Relaxed structures: Ni(111) on TaN(10−11) (ε-TaN structure)

The metal film is strained to fit the substrate, and the learned potential PET-MAD placed it. DFT then relaxed the substrate's upper half and the film's two nearest planes, with the rest of the film rigid.

The substrate's slab alone (36 N and 36 Ta atoms), relaxed in r2SCAN+rVV10:
72
Lattice="-2.264 4.6691 0 -15.5754 -4.6691 0 0 0 27.6149" pbc="T T F"
N -15.72 -2.95 5.5
N -12.038 1.719 5.5
N -6.091 1.719 5.5
Ta -11.659 -2.812 6.058
Ta -7.976 1.857 6.058
Ta -2.03 1.857 6.058
N -15.56 0.445 6.328
N -9.614 0.445 6.328
N -3.667 0.445 6.328
Ta -14.816 -1.421 6.386
Ta -8.869 -1.421 6.386
Ta -5.187 3.248 6.386
Ta -15.36 -4.6 6.712
Ta -11.678 0.069 6.712
Ta -5.731 0.069 6.712
N -12.992 -1.648 7.314
N -7.045 -1.648 7.314
N -3.363 3.021 7.314
N -13.342 1.048 7.854
N -7.396 1.048 7.854
N -1.449 1.048 7.854
Ta -13.176 -3.505 8.383
Ta -9.494 1.164 8.383
Ta -3.547 1.164 8.383
Ta -16.145 -2.048 8.793
Ta -10.199 -2.048 8.793
N -17.042 -0.227 8.791
N -11.096 -0.227 8.791
N -5.149 -0.227 8.791
Ta -6.516 2.621 8.793
Ta -13.171 -0.623 9.193
Ta -7.224 -0.623 9.193
Ta -3.542 4.046 9.193
N -14.37 -2.333 9.752
N -8.424 -2.334 9.752
N -4.741 2.336 9.752
N -14.773 0.354 10.275
N -8.827 0.354 10.275
N -2.88 0.354 10.275
Ta -14.594 -4.198 10.835
Ta -10.912 0.472 10.835
Ta -4.966 0.472 10.835
Ta -11.634 -2.745 11.234
N -12.509 -0.912 11.237
N -6.562 -0.912 11.237
Ta -7.951 1.924 11.234
Ta -2.005 1.924 11.234
N -2.88 3.757 11.237
Ta -14.593 -1.308 11.644
Ta -8.646 -1.309 11.644
Ta -4.964 3.361 11.644
N -15.8 -3.028 12.174
N -12.117 1.641 12.174
N -6.171 1.641 12.174
N -16.164 -0.305 12.714
N -10.218 -0.305 12.714
N -4.272 -0.305 12.714
Ta -12.379 -0.274 13.316
Ta -6.433 -0.274 13.316
Ta -2.751 4.395 13.316
Ta -12.95 -3.401 13.642
Ta -9.267 1.268 13.642
Ta -3.321 1.268 13.642
N -13.953 -1.66 13.7
N -8.007 -1.66 13.7
N -4.324 3.009 13.7
Ta -16.076 -2.072 13.97
Ta -10.129 -2.072 13.97
Ta -6.447 2.597 13.97
N -13.452 1.032 14.527
N -7.506 1.032 14.527
N -1.56 1.032 14.527

The strained film alone (64 Ni atoms), relaxed in r2SCAN+rVV10:
64
Lattice="-2.264 4.6691 0 -15.5754 -4.6691 0 0 0 27.6149" pbc="T T F"
Ni -12.91 -2.99 16.835
Ni -15.281 -2.698 16.835
Ni -6.928 -1.531 16.835
Ni -9.299 -1.239 16.835
Ni -11.671 -0.947 16.835
Ni -14.042 -0.655 16.835
Ni -16.414 -0.364 16.835
Ni -0.945 -0.072 16.835
Ni -3.317 0.22 16.835
Ni -5.688 0.512 16.835
Ni -8.06 0.804 16.835
Ni -10.431 1.096 16.835
Ni -12.803 1.387 16.835
Ni -2.077 2.263 16.835
Ni -4.449 2.555 16.835
Ni -6.82 2.846 16.835
Ni -15.239 -4.118 18.81
Ni -9.256 -2.659 18.81
Ni -11.628 -2.367 18.81
Ni -13.999 -2.076 18.81
Ni -16.371 -1.784 18.81
Ni -5.645 -0.908 18.81
Ni -8.017 -0.616 18.81
Ni -10.388 -0.325 18.81
Ni -12.76 -0.033 18.81
Ni -15.131 0.259 18.81
Ni -2.035 0.843 18.81
Ni -4.406 1.134 18.81
Ni -6.777 1.426 18.81
Ni -9.149 1.718 18.81
Ni -3.167 3.177 18.81
Ni -5.538 3.469 18.81
Ni -13.962 -3.499 20.789
Ni -7.979 -2.04 20.789
Ni -10.351 -1.748 20.789
Ni -12.722 -1.456 20.789
Ni -15.094 -1.164 20.789
Ni -1.997 -0.581 20.789
Ni -4.369 -0.289 20.789
Ni -6.74 0.003 20.789
Ni -9.111 0.295 20.789
Ni -11.483 0.587 20.789
Ni -13.854 0.878 20.789
Ni -0.758 1.462 20.789
Ni -3.129 1.754 20.789
Ni -5.501 2.046 20.789
Ni -7.872 2.337 20.789
Ni -1.89 3.796 20.789
Ni -12.758 -2.915 22.791
Ni -15.129 -2.623 22.791
Ni -6.776 -1.456 22.791
Ni -9.147 -1.164 22.791
Ni -11.519 -0.873 22.791
Ni -13.89 -0.581 22.791
Ni -16.262 -0.289 22.791
Ni -0.794 0.003 22.791
Ni -3.165 0.295 22.791
Ni -5.536 0.587 22.791
Ni -7.908 0.878 22.791
Ni -10.279 1.17 22.791
Ni -12.651 1.462 22.791
Ni -1.926 2.337 22.791
Ni -4.297 2.629 22.791
Ni -6.668 2.921 22.791
